Relaxed surfaces of SbP4O12 (P-1)

Miller indices refer to the conventional cell with roughly a = 7.4 Å, b = 7.9 Å, c = 10.0 Å, alpha = 95.2°, beta = 109.1°, gamma = 113.0°. A slab's termination, or an adsorbate's site, needn't be the most stable one. Unless it was free, the lattice is the bulk crystal's, which may come from another functional.

A (01-3) slab (96 O, 32 P and 8 Sb atoms), relaxed in r2SCAN with the first 83 atoms held:
136
Lattice="7.1012 0 0 -2.1678 21.3577 0 0 0 30.1836" pbc="T T F"
O 4.503 5.523 11.416
Sb 3.033 4.241 11.533
O 0.247 13.437 11.536
Sb 1.949 14.92 11.533
O 3.652 16.403 11.53
O 6.277 2.286 11.729
O 1.564 2.959 11.651
P -0.421 10.274 11.754
O 5.831 11.534 12.142
O 1.059 10.56 12.187
O 2.551 0.107 12.325
O 0.82 16.769 12.34
O 1.952 5.64 12.398
O 6.115 9.053 12.385
P -0.87 13.09 12.486
P 0.388 2.766 12.647
P 0.444 5.735 12.698
O 5.014 13.854 12.665
O 4.261 19.685 12.851
O -0.095 4.281 12.975
O 1.011 19.122 13.167
O 3.755 3.717 13.291
P 0.471 17.667 13.444
O 3.003 9.548 13.477
P 0.528 20.637 13.495
P 1.786 10.312 13.656
O -1.036 17.762 13.744
O 0.532 1.938 13.817
O 0.095 6.633 13.802
O 1.901 14.349 13.757
O 2.185 11.868 14
O -0.144 12.842 13.955
P 1.336 13.129 14.388
O 1.739 21.116 14.413
O -0.649 20.443 14.491
O 4.364 7 14.612
Sb 6.067 8.482 14.609
O 0.668 9.965 14.606
Sb 4.983 19.161 14.609
O 3.513 17.879 14.726
P 3.697 3.836 14.83
O 1.125 17.206 14.804
O 2.847 5.097 15.218
O 5.176 4.123 15.263
O 4.937 10.331 15.416
O 4.5 15.027 15.401
O 3.131 2.616 15.461
O 3.901 20.56 15.474
P 3.247 6.652 15.562
O 2.03 7.416 15.741
P 2.337 17.686 15.723
P 2.394 20.656 15.774
O 1.277 13.247 15.926
O 1.854 19.201 16.051
O 5.128 12.684 16.243
O -1.396 18.637 16.367
P 4.588 11.229 16.519
O 0.019 3.11 16.553
P 4.645 14.199 16.57
P 5.903 3.875 16.732
O 6.018 7.911 16.833
O 3.081 11.324 16.819
O 4.213 0.196 16.878
O 2.481 16.858 16.892
O 3.973 6.404 17.031
O 6.303 5.43 17.076
P 5.453 6.691 17.464
O -1.244 14.678 17.489
O 3.469 14.006 17.567
O 1.38 0.562 17.688
Sb 3.083 2.045 17.685
O 4.785 3.527 17.681
Sb 1.999 12.723 17.685
O 0.529 11.441 17.802
O 5.242 10.769 17.88
P -1.455 18.756 17.905
O 0.025 19.043 18.338
O 4.796 20.017 18.294
O 1.953 3.894 18.491
O 1.517 8.589 18.477
O 0.917 14.123 18.55
O 5.081 17.536 18.537
P 0.263 0.215 18.637
O 2.223 16.578 7.228
P 2.336 16.813 8.649
O 3.316 20.306 8.57
Sb 0.063 -0.001 8.85
O 1.75 18.335 8.985
O 3.877 17.016 9.096
O 5.504 6.437 9.194
O 6.38 1.797 9.266
P 2.087 19.778 9.399
O 0.919 20.648 9.432
O 1.661 15.916 9.668
O 6.199 4.146 10.058
P 5.701 2.691 10.325
O -0.429 10.139 10.274
O -1.176 16.085 10.278
O 4.224 2.562 10.385
P 5.67 5.692 10.414
P 4.656 16.75 10.468
O 5.036 18.392 10.804
O 4.924 20.861 10.772
O 2.764 19.575 10.894
O -0.197 6.163 11.312
P 4.261 19.595 11.343
O 6.147 1.004 18.75
P -0.658 11.291 18.814
P -0.604 14.28 18.901
O 5.35 6.8 19.002
O -1.15 12.77 19.12
O 2.239 6.267 19.318
P 1.749 4.8 19.633
O 3.1 1.566 19.683
P 1.781 7.792 19.656
O 1.954 18.094 19.679
P 0.737 18.925 19.816
O -0.495 10.443 19.973
O -0.904 15.139 20.017
O 1.173 20.473 19.96
O 1.016 0.085 20.066
O 0.252 4.905 20.053
P 2.532 0.369 20.506
O 3.013 8.287 20.52
Sb 6.176 6.38 20.675
O 0.619 7.592 20.708
O -0.261 18.551 20.849
O 2.534 4.341 20.912
O 4.933 4.958 21.191
O 5.172 7.73 21.673
O 2.628 0.612 21.942
P 3.582 4.887 22.003
P 3.632 7.89 21.96
O 3.076 6.403 22.136
O 3.292 8.803 23.019
O 3.584 4.135 23.227

A (2-11) slab (96 O, 32 P and 8 Sb atoms), relaxed in r2SCAN with the first 67 atoms held:
136
Lattice="12.1076 0 0 -5.327 13.2862 0 0 0 28.5701" pbc="T T F"
O 1.028 11.587 11.667
O 8.586 4.135 11.876
O 2.217 4.13 11.966
O 4.812 5.456 11.998
P -0.224 6.261 12.033
O -1.475 10.279 12.042
O 4.84 9.917 12.134
O -1.069 2.899 12.473
O 5.246 2.537 12.565
P 3.995 6.555 12.573
O -1.041 7.36 12.609
O 1.554 8.686 12.641
O 7.293 8.681 12.731
O 2.743 1.229 12.94
O 0.431 5.409 13.176
O 7.41 1.524 13.304
P 8.367 4.595 13.343
P 1.896 4.682 13.331
O 2.833 6.04 13.492
O 4.83 7.482 13.483
P 6.261 2.555 13.621
O 6.957 3.966 13.742
O 8.454 5.986 13.707
O 9.806 1.191 13.765
Sb -0.336 9.221 13.753
Sb 5.718 9.221 13.753
O 2.982 12.457 13.799
P 10.502 2.602 13.885
O 6.606 10.961 14.024
O -3.504 12.403 14.014
P 2.76 0.475 14.176
P 8.396 0.561 14.163
O 9.353 3.633 14.202
O -1.102 13.034 14.33
O 1.912 3.927 14.567
O 4.143 9.762 14.776
O -0.591 2.62 14.941
O -2.226 9.757 14.866
O 0.37 11.083 14.898
P -4.666 11.888 14.933
O 5.725 2.258 15.034
O 6.596 8.526 15.372
O 2.439 1.027 15.54
O 0.804 8.164 15.465
P -0.448 12.182 15.473
O 6.624 12.987 15.508
O 8.178 1.022 15.63
O -1.699 6.856 15.839
O -4.012 11.036 16.076
O 2.968 7.15 16.204
P 3.925 10.222 16.243
P -2.547 10.309 16.231
O -1.61 11.667 16.392
O 0.387 13.109 16.382
P 1.818 8.182 16.521
O 2.515 9.593 16.642
O 4.011 11.613 16.607
Sb 0.549 1.562 16.653
Sb 6.603 1.562 16.653
O 3.867 4.797 16.699
O 5.363 6.817 16.664
P 6.06 8.229 16.785
O 7.491 3.301 16.923
O 9.488 4.743 16.914
P -1.683 6.101 17.075
P 3.953 6.188 17.063
O 4.91 9.26 17.102
O 6.274 3.299 7.344
O -2.175 13.18 8.277
O 5.348 1.148 8.38
P 6.317 2.43 8.5
O 7.78 1.676 8.566
Sb 2.746 10.702 8.692
O 7.37 11.406 8.683
O 3.501 12.687 9.046
O 1.052 11.634 9.139
P 4.033 0.638 9.152
O -1.537 10.104 9.504
P 8.319 0.692 9.681
O 4.431 10.27 9.742
O 6.094 3.002 9.911
O 3.477 1.822 9.954
P -4.51 12.049 9.991
O 1.958 8.995 10.072
O 0.883 0.215 10.215
O -0.66 12.997 10.337
O 6.489 9.094 10.394
O 7.027 0.372 10.515
P 0.752 12.351 10.481
O 9.29 1.406 10.57
Sb 10.135 3.525 10.764
P -2.275 10.143 10.768
P 5.508 10.246 10.785
Sb 4.24 3.482 10.87
O 7.388 6.797 10.941
O -3.17 8.786 10.879
O -3.386 11.291 10.864
O 6.279 11.556 10.967
O -0.979 5.335 11.111
O 0.943 6.86 11.076
P 1.898 8.138 11.294
P 7.55 8.197 11.266
O 3.343 7.424 11.41
O -0.202 5.167 16.882
O 1.286 3.233 17.293
O 10.898 1.8 17.429
O 4.967 2.176 17.535
O -2.492 9.555 17.472
O 7.081 8.244 17.81
P 8.363 4.16 17.884
O 1.275 7.881 17.93
P 0.457 4.354 17.976
O 1.243 0.483 18.084
O 7.303 0.842 18.313
O -1.611 6.551 18.471
O 3.708 6.674 18.529
O 9.168 3.017 18.721
O 7.67 5.08 18.753
P 10.573 2.375 18.887
O -0.562 3.692 18.95
O 1.411 5.136 18.857
P 4.544 2.494 19.001
O -2.057 12.651 18.962
O 3.078 1.852 19.073
O 0.381 12.449 19.183
P 2.26 0.518 19.32
O 4.504 3.867 19.456
Sb 2.019 6.911 19.497
O -1.022 10.393 19.525
P 6.572 0.42 19.643
O 5.445 1.541 19.908
P -0.958 11.838 19.864
O 10.764 1.494 20.007
O 1.571 0.452 20.591
O 7.455 0.223 20.767
O -1.055 12.211 21.293

A (102) slab (96 O, 32 P and 8 Sb atoms), relaxed in r2SCAN with the first 79 atoms held:
136
Lattice="7.7335 0 0 -3.032 19.1309 0 0 0 30.47" pbc="T T F"
O 3.103 10.959 11.508
O -0.178 13.985 11.511
P 1.307 13.956 11.477
P 2.652 7.075 11.64
O 4.998 1.277 11.733
O -1.712 18.53 11.665
P 1.434 16.84 11.871
O 3.153 8.541 12.017
O 0.952 9.77 12.085
O 0.816 4.071 12.158
P 2.481 9.904 12.442
O 6.012 4.731 12.839
Sb -0.04 5.726 12.802
O 1.641 6.721 12.765
O 1.874 13.371 12.818
O 4.285 14.061 12.752
Sb -1.556 15.291 12.802
O 2.747 17.211 12.786
O 0.336 16.521 12.853
P 5.172 1.547 13.162
O -0.897 7.381 13.446
O 6.701 1.681 13.519
O 4.5 2.91 13.588
P 3.187 13.742 13.733
O 2.655 10.175 13.871
O -1.401 12.052 13.939
P 5.001 4.376 13.964
O 4.55 0.493 14.096
P 3.314 16.626 14.127
O 4.799 16.598 14.093
O 3.903 5.252 14.28
O 2.676 15.206 14.32
O -0.795 9.633 14.437
O 1.01 0.456 14.477
P 6.301 8.214 14.63
O 0.363 5.216 14.661
O 4.816 8.242 14.664
P -0.088 1.332 14.793
O 3.282 12.787 14.818
O -0.774 14.665 14.886
P -1.306 11.097 15.024
O 0.413 2.798 15.17
O 5.945 4.028 15.238
O 2.778 17.459 15.311
P -0.259 4.162 15.595
O 6.634 0.978 15.918
O 1.545 8.318 15.905
O 0.007 11.468 15.939
O -0.866 7.629 15.971
Sb 3.437 9.548 15.955
O 5.33 10.779 16.006
O 0.24 18.119 15.992
Sb 1.921 19.114 15.955
P -0.6 14.935 16.315
O 4.097 1.638 16.599
O 0.929 15.069 16.672
O -1.272 16.299 16.741
P 0.447 7.999 16.886
O -0.085 4.432 17.024
O 3.592 6.31 17.092
P -0.771 17.765 17.117
O 2.059 10.855 17.246
O -1.222 13.881 17.249
P 0.574 10.883 17.28
O -1.869 18.641 17.433
O -0.064 9.463 17.473
O 4.198 3.891 17.59
O 2.972 13.845 17.63
O 2.076 2.499 17.817
P 3.561 2.471 17.783
O 2.324 18.604 17.814
P 1.874 14.721 17.946
O 0.542 7.044 17.971
O 4.22 8.922 18.039
P 3.688 5.355 18.177
O 2.375 16.187 18.322
O 0.173 17.416 18.391
O 0.038 11.716 18.464
P 1.703 17.55 18.748
O 4.288 18.882 7.128
O 6.632 4.355 7.877
O -0.172 2.023 8.243
P 7.039 0.514 8.332
O 0.067 6.844 8.511
O 5.555 0.543 8.777
P 7.053 3.407 8.882
O -2.945 19.107 9.617
O 2.528 0.652 9.731
Sb 4.335 1.85 9.749
O 0.711 3.857 9.654
P 0.338 7.282 9.852
O 0.141 8.905 9.937
O 6.12 3.04 10.051
O 2.323 10.468 10.222
O 1.873 7.237 10.284
O -0.234 11.345 10.335
O 1.864 13.181 10.344
P 1.294 0.347 10.568
P 0.664 10.245 10.563
O 1.316 17.844 10.832
O 2.852 3.299 10.917
P 1.367 3.264 10.952
O -0.42 6.548 11.012
O 0.797 1.822 11.154
O 1.934 15.422 11.34
O 3.802 6.212 11.481
O 6.523 2.667 18.816
Sb 0.639 3.833 18.943
O 4.151 1.884 19.121
O 2.562 5.031 19.136
O 4.991 5.726 19.074
O 0.898 14.351 19.091
O 5.159 12.187 19.189
Sb -0.832 13.317 19.181
P 4.374 8.971 19.493
P 5.537 2.262 19.909
O 5.882 8.666 19.899
O 3.954 10.285 20.219
O 1.881 17.829 20.155
O -0.647 5.132 20.267
O 3.523 7.91 20.257
P 4.153 11.903 20.316
P 5.601 5.12 20.38
O 2.87 12.556 20.42
O 4.998 3.693 20.555
O 5.869 1.349 20.973
O -0.423 12.782 21.122
O -0.87 10.389 21.332
P -1.162 8.855 21.355
O 0.004 8.018 21.546
O 5.068 5.912 21.586
O 4.976 11.995 21.694
P -1.203 11.811 22.034
Sb 3.839 7.38 22.129
O 5.356 8.634 22.339
O -0.937 11.833 23.456

A (1-12) slab (96 O, 32 P and 8 Sb atoms), relaxed in r2SCAN with the first 74 atoms held:
136
Lattice="8.2375 0 0 -2.2494 16.677 0 0 0 30.3793" pbc="T T F"
O 2.943 14.858 11.618
O 2.238 6.307 11.673
O 0.699 16.051 11.701
P -0.711 11.614 11.825
O 5.84 15.831 11.758
P 3.62 13.475 11.917
O 1.123 8.878 12.139
O 6.556 10.419 12.163
O 4.097 9.702 12.338
P 1.838 15.698 12.524
O 1.87 1.869 12.552
O 2.713 12.518 12.602
O 4.975 0.374 12.804
Sb 0.811 7.067 12.802
O 4.885 13.759 12.801
O 7.146 1.615 13.002
O -0.247 12.265 13.053
P 5.773 15.113 13.081
O 5.763 4.432 13.267
O 3.304 3.715 13.441
O 0.5 5.256 13.466
P 6.239 0.659 13.688
P 2.333 2.52 13.779
O 1.77 14.98 13.847
O -0.616 7.827 13.931
O -1.326 14.76 13.903
O 4.667 15.953 13.986
P 4.607 4.401 14.125
O 2.122 7.42 14.228
O 4.033 5.863 14.399
Sb 1.461 12.841 14.5
O 1.139 3.143 14.601
O 3.049 1.585 14.772
P 0.564 4.605 14.875
O 6.492 9.729 15.014
O 5.787 1.179 15.069
O 4.248 10.922 15.097
P 2.838 6.486 15.221
O 1.152 10.702 15.153
P -1.068 8.347 15.313
O 4.672 3.75 15.534
O 1.867 5.291 15.559
O -0.591 4.573 15.733
P 5.387 10.57 15.919
O 3.17 13.418 15.948
O 6.263 7.39 15.998
Sb 4.36 1.939 16.198
O 0.197 8.631 16.196
O 6.274 11.923 16.199
O 3.302 7.136 16.448
O 0.209 13.164 16.398
P 1.085 9.984 16.476
O -1.175 15.981 16.662
O 4.604 15.264 16.837
O 4.049 0.127 16.861
P -0.698 12.207 17.083
O 5.319 9.852 17.242
P 3.633 14.069 17.175
O 2.934 2.698 17.327
O 2.223 9.632 17.299
O -0.021 10.825 17.382
P 5.907 15.949 17.521
O 5.672 2.292 17.624
O 7.582 0.734 17.794
Sb 5.01 7.713 17.896
O 2.438 14.692 17.997
O 4.349 13.134 18.168
P 1.864 16.154 18.271
O 1.804 4.601 18.409
O 4.701 5.574 18.549
O -0.44 5.794 18.492
O -1.15 12.728 18.465
P 6.387 1.357 18.616
P 2.481 3.219 18.708
O 2.369 1.334 7.13
O 1.216 3.306 8.201
O 7.502 4.775 8.342
P 2.24 2.029 8.388
Sb 5.544 5.529 8.376
O 3.612 2.879 8.718
P 0.38 4.195 9.186
O 6.406 7.03 9.321
O 1.351 5.473 9.456
O 3.716 6.306 9.566
O 1.854 1.354 9.689
O 5.395 4.178 9.805
O 2.103 9.317 9.773
O 5.233 10.111 9.994
P 4.227 3.225 10.142
O -0.351 8.81 10.095
P 2.64 5.644 10.351
O 0.073 3.519 10.471
P 6.951 7.672 10.573
O 4.055 12.871 10.626
P 1.018 9.499 10.706
O 3.06 4.182 10.766
O -1.329 12.576 10.88
O 4.542 2.137 11.032
O 0.547 10.941 11.041
Sb 0.33 1.205 11.2
O -0.465 6.634 11.371
P 5.24 9.767 11.424
O 5.859 8.173 11.508
O 5.418 0.116 18.923
O 1.802 6.931 19.041
O 5.939 15.277 18.975
O 6.492 8.613 19.106
O 0.7 16.082 19.118
P 0.797 5.637 19.22
O 1.638 2.291 19.439
O 3.786 3.575 19.578
O 3.872 8.164 19.599
Sb 5.735 13.435 19.566
O 6.809 1.985 19.844
P 4.619 4.902 19.905
P 2.867 7.2 20.158
P 6.715 9.053 20.506
O -0.487 10.208 20.47
O 4.767 12.011 20.477
O 2.002 10.575 20.593
O 3.478 5.858 20.661
O 5.715 4.712 20.828
O 0.737 5.564 20.764
O -1.283 13.639 21.052
O 5.439 9.691 21.189
O 2.194 7.811 21.379
O 7.122 7.86 21.361
P 0.838 10.478 21.449
P 4.965 11.111 21.773
O 0.425 11.961 21.966
Sb 0.538 7.173 22.269
P -0.853 12.799 22.348
O 6.278 11.653 22.466
O 0.636 9.463 22.562
O 3.85 10.999 22.677
O -0.702 13.633 23.514

A (-211) slab (72 O, 24 P and 6 Sb atoms), relaxed in r2SCAN with the first 50 atoms held:
102
Lattice="10.529 0 0 3.6388 12.547 0 0 0 28.0534" pbc="T T F"
O 11.528 7.064 11.348
O 8.458 5.338 11.449
O 9.504 0.806 11.603
O 10.072 11.627 11.704
O 10.475 3.101 11.984
P 3.958 6.252 12.152
O 3.874 0.025 12.381
O 5.361 6.61 12.377
O 12.073 9.379 12.417
P 12.07 7.942 12.51
O 6.148 1.629 12.577
P 7.148 2.805 12.581
P 9.888 1.739 12.723
O 4.137 10.895 12.732
O 3.599 4.856 12.794
O 3.001 7.306 12.828
O 6.589 4.009 13.248
O 8.473 2.353 13.287
Sb 7.433 6.144 13.292
O 8.277 8.279 13.335
O 6.392 9.935 13.296
Sb 9.252 12.418 13.292
O 11.865 4.983 13.755
O 11.267 7.433 13.789
O 10.728 1.394 13.851
P 4.977 10.55 13.86
P 7.718 9.483 14.003
O 8.718 10.66 14.006
P 2.795 4.346 14.074
O 2.793 2.909 14.167
O 9.505 5.678 14.206
O 10.991 12.263 14.202
P 10.907 6.037 14.431
O 4.39 9.187 14.599
O 4.793 0.661 14.879
O 5.362 11.482 14.98
O 6.407 6.951 15.134
O 3.337 5.225 15.235
O 7.379 9.246 15.515
P 11.391 12.396 15.683
O 9.155 0.208 15.908
O 5.337 2.976 15.948
O 11.307 6.169 15.912
P 5.335 1.54 16.041
O 3.051 7.773 16.108
P 4.051 8.95 16.112
O 7.931 4.492 16.263
P 6.792 7.883 16.254
O 11.031 11 16.325
O 6.795 0.903 16.359
O 7.284 0.258 7.033
O 3.972 0.864 7.925
P 7.171 0.522 8.451
P 4.544 1.9 8.788
O 4.297 3.343 8.79
O 6.193 1.638 8.958
O 8.521 0.899 9.177
O 7.157 4.828 9.237
O 10.364 11.713 9.246
O 11.114 2.052 9.74
O 9.454 3.876 9.746
Sb 10.272 0.187 9.838
Sb 1.806 6.183 9.753
O 8.033 11.447 10.21
P 8.005 4.431 10.332
O 9.682 9.528 10.282
O 4.178 1.426 10.395
P 10.719 3.329 10.449
O 1.304 4.373 10.405
P 9.561 10.972 10.366
O 5.746 12.445 10.608
O 3.557 6.147 10.665
P 3.55 0.096 10.849
O 7.513 3.051 11.074
O 1.341 1.382 16.375
O 10.01 3.049 16.433
O 3.613 10.296 16.745
Sb 4.537 12.077 16.692
O 5.381 8.563 16.82
Sb 2.449 5.781 16.932
O 1.865 3.716 17.023
P 0.803 2.668 17.092
O 4.423 1.053 17.259
P 8.807 3.963 17.299
O 6.38 11.694 17.309
O 7.616 7.554 17.392
O 8.851 11.283 17.533
P 10.347 10.849 17.816
O 8.125 2.554 17.922
P 7.653 12.266 18.043
O 10.589 9.518 18.313
O 9.565 4.642 18.351
O 3.717 12.352 18.41
O 11.121 2.259 18.598
O 11.145 11.974 18.656
O 6.805 0.682 19.079
P 7.795 1.965 19.322
P 10.662 0.99 19.475
O 7.55 12.427 19.47
O 9.146 1.263 19.805
O 7.116 2.798 20.288
O 0.952 0.756 20.633

A (101) slab (72 O, 24 P and 6 Sb atoms), relaxed in r2SCAN with the first 71 atoms held:
102
Lattice="7.7335 0 0 1.9617 13.7545 0 0 0 32.1857" pbc="T T F"
O 4.371 1.129 11.525
O 8.55 6.706 11.622
O 4.998 3.889 11.848
Sb 7.693 8.464 11.869
O 6.012 7.504 12.133
O 6.836 10.223 12.116
O 1.32 2.045 12.212
O 6.938 12.643 12.565
P 4.466 0.448 12.8
O 4.816 11.34 13.104
P 6.301 11.305 13.078
P 5.172 4.479 13.177
O 4.5 5.904 13.279
P 5.001 7.417 13.309
O 3.903 8.342 13.416
O 6.701 4.691 13.494
O 5.779 1.018 13.606
O 3.368 0.362 13.829
O 8.096 8.394 13.795
Sb 3.437 12.908 14.061
O 4.55 3.667 14.328
O 9.278 11.699 14.294
O 6.868 11.043 14.517
O 5.945 7.37 14.629
O 1.01 3.719 14.707
P 7.645 4.644 14.814
O 8.147 6.157 14.844
P 7.475 7.582 14.946
O 7.831 0.721 15.019
P 6.346 0.756 15.045
P 8.18 11.614 15.323
O 7.67 13.173 15.558
O 3.592 10.016 15.911
O 5.81 1.839 16.007
O 6.634 4.557 15.99
O 4.22 12.776 16.233
Sb 4.953 3.597 16.254
O 7.648 8.173 16.275
O 3.272 2.637 16.518
O 4.097 5.355 16.501
O 8.276 10.933 16.598
O 4.198 7.776 16.95
P 3.688 9.335 17.185
P 3.561 6.438 17.463
O 2.076 6.473 17.49
P 4.394 13.367 17.562
O 1.76 1.037 17.664
P 2.261 2.55 17.694
O 1.163 3.475 17.801
O 5.923 13.579 17.88
O 5 9.906 17.991
O 5.356 3.527 18.18
O 2.59 9.25 18.214
Sb 8.431 8.041 18.447
O 6.538 6.832 18.68
O 3.772 12.555 18.714
O 4.128 6.176 18.902
O 3.205 2.503 19.014
O 7.966 12.607 19.093
O 5.407 1.29 19.23
P 6.867 13.532 19.199
P 4.735 2.715 19.331
P 5.568 9.644 19.431
O 7.053 9.608 19.404
P 5.441 6.747 19.708
O 4.93 8.306 19.944
O 5.032 10.726 20.392
O 5.856 13.445 20.376
O 1.48 7.909 20.619
Sb 4.175 12.485 20.64
O 4.909 3.306 20.66
O 6.83 6.278 7.499
O 7.202 1.453 7.682
O 7.477 3.918 8.213
P 7.146 5.436 8.632
P 7.043 2.463 8.713
O 5.627 2.579 9.332
O 0.864 5.864 9.267
Sb 4.375 4.104 9.822
O 6.191 5.347 9.837
O 8.011 2.193 9.959
O 2.688 2.869 10.157
P 1.436 5.664 10.721
O 2.936 5.692 10.707
P 1.379 2.751 10.941
O 0.876 4.277 11.203
O 2.347 11.894 20.798
O 5.575 6.093 20.987
O 8.738 10.065 21.836
P 1.793 8.664 21.874
O 3.302 9.142 21.939
P 9.065 11.602 21.995
O 7.882 12.428 22.033
O 4.294 12.923 22.503
O 1.501 7.906 23.147
O 2.222 11.693 23.308
O 5.293 8.301 23.359
P 4.067 9.081 23.392
O 4.484 10.663 23.511
P 3.728 12.023 23.722
O 2.926 8.831 24.382
O 3.877 12.707 24.98

A (-211) slab (72 O, 24 P and 6 Sb atoms), relaxed in r2SCAN with the first 50 atoms held:
102
Lattice="10.529 0 0 3.6388 12.547 0 0 0 28.0534" pbc="T T F"
O 11.528 7.064 11.348
O 8.458 5.338 11.449
O 9.504 0.806 11.603
O 10.072 11.627 11.704
O 10.475 3.101 11.984
P 3.958 6.252 12.152
O 3.874 0.025 12.381
O 5.361 6.61 12.377
O 12.073 9.379 12.417
P 12.07 7.942 12.51
O 6.148 1.629 12.577
P 7.148 2.805 12.581
P 9.888 1.739 12.723
O 4.137 10.895 12.732
O 3.599 4.856 12.794
O 3.001 7.306 12.828
O 6.589 4.009 13.248
O 8.473 2.353 13.287
Sb 7.433 6.144 13.292
O 8.277 8.279 13.335
O 6.392 9.935 13.296
Sb 9.252 12.418 13.292
O 11.865 4.983 13.755
O 11.267 7.433 13.789
O 10.728 1.394 13.851
P 4.977 10.55 13.86
P 7.718 9.483 14.003
O 8.718 10.66 14.006
P 2.795 4.346 14.074
O 2.793 2.909 14.167
O 9.505 5.678 14.206
O 10.991 12.263 14.202
P 10.907 6.037 14.431
O 4.39 9.187 14.599
O 4.793 0.661 14.879
O 5.362 11.482 14.98
O 6.407 6.951 15.134
O 3.337 5.225 15.235
O 7.379 9.246 15.515
P 11.391 12.396 15.683
O 9.155 0.208 15.908
O 5.337 2.976 15.948
O 11.307 6.169 15.912
P 5.335 1.54 16.041
O 3.051 7.773 16.108
P 4.051 8.95 16.112
O 7.931 4.492 16.263
P 6.792 7.883 16.254
O 11.031 11 16.325
O 6.795 0.903 16.359
O 10.733 12.473 7.076
O 3.942 1.144 7.869
P 7.187 0.101 8.51
O 4.934 3.304 8.772
P 4.756 1.836 8.894
O 8.52 0.545 9.128
O 6.168 1.138 9.176
O 7.137 4.78 9.274
O 10.426 11.274 9.3
O 11.019 1.962 9.723
O 9.433 3.814 9.764
Sb 10.357 0.108 9.9
O 8.081 11.594 10.134
O 1.388 4.279 10.284
P 8.069 4.395 10.329
O 4.093 1.517 10.384
P 10.819 3.341 10.414
P 9.479 10.838 10.471
O 9.281 9.417 10.638
O 5.755 12.449 10.639
O 3.656 6.196 10.689
P 3.549 0.132 10.856
O 7.492 3.029 11.082
O 1.261 1.463 16.482
Sb 4.29 12.155 16.562
O 3.535 10.256 16.747
O 5.379 8.579 16.829
O 9.78 2.884 16.858
Sb 2.455 5.848 16.89
O 1.681 3.783 17.176
O 8.678 11.089 17.168
O 4.459 0.987 17.286
P 11.233 2.677 17.294
P 8.734 4.159 17.425
O 7.58 7.562 17.423
O 6.262 11.767 17.452
P 10.146 10.484 17.56
O 10.199 9.053 17.687
P 7.666 12.115 17.798
O 9.597 4.931 18.321
O 7.716 3.193 18.351
O 3.769 12.273 18.461
O 0.667 2.176 18.818
O 10.593 11.372 18.757
O 8.891 1.186 19.208
O 7.923 12.155 19.318
P 10.436 0.913 19.459
O 6.474 1.474 19.499
P 7.818 2.335 19.626
Sb 9.695 12.295 20.269
O 0.308 0.654 20.824
O 8.052 2.907 20.937

A (100) slab (48 O, 16 P and 4 Sb atoms), relaxed in r2SCAN with the first 22 atoms held:
68
Lattice="7.7335 0 0 -0.7782 9.9105 0 0 0 26.663" pbc="T T F"
O -0.088 6.015 11.522
O 0.715 8.387 11.513
O 4.681 3.106 11.729
P 5.779 2.229 12.043
O 1.141 3.321 12.046
P 1.225 6.884 11.992
O 4.998 8.329 12.294
O 5.278 0.859 12.686
O 6.724 2.771 13.248
O 4.371 5.711 13.226
P 5.172 9.447 13.225
P 0.519 3.102 13.438
O 1.32 6.837 13.437
O 6.701 9.778 13.415
O 1.191 1.779 13.977
O 0.693 4.22 14.369
P 0.69 0.409 14.62
O 4.55 9.228 14.617
P 4.466 5.665 14.671
O 1.01 9.443 14.934
O 4.976 4.162 15.15
O 5.779 6.533 15.141
O 1.8 6.481 6.16
P 2.319 5.689 7.249
O 6.923 8.183 7.198
O 1.728 4.241 7.323
O 3.254 2.193 7.369
P 2.2 2.865 8.092
O 0.796 2.125 8.348
O 3.289 5.998 8.305
P -0.598 8.122 8.623
O -0.101 6.574 9.057
O 0.756 8.928 9.056
O 2.425 3.314 9.605
O 6.094 8.493 9.66
O -0.284 4.215 9.789
P 7.013 5.631 10.148
Sb 0.732 2.565 10.272
O 5.527 5.754 10.259
Sb 4.218 7.469 10.341
O 2.805 9.378 10.441
P 1.32 9.38 10.454
O 1.495 0.83 10.841
O 6.773 1.794 10.925
O 2.348 6.507 11.06
O 3.343 6.042 15.603
O 7.43 0.844 15.738
O 4.974 1.808 15.822
O 2.886 3.171 16.222
P 4.371 3.169 16.209
Sb 1.473 5.08 16.322
Sb 5.737 0.073 16.391
O 0.164 6.795 16.404
P 6.411 6.918 16.515
O 5.975 8.334 16.874
O 7.33 4.055 17.003
O 3.266 9.235 17.058
O 4.935 3.621 17.607
O 5.792 5.975 17.606
P 6.289 4.427 18.04
O 5.674 0.513 18.315
O 2.402 6.551 18.358
P 3.491 9.684 18.571
O 3.215 0.446 19.294
O 3.963 8.308 19.34
P 3.372 6.86 19.414
O 6.501 4.366 19.465
O 3.891 6.068 20.503
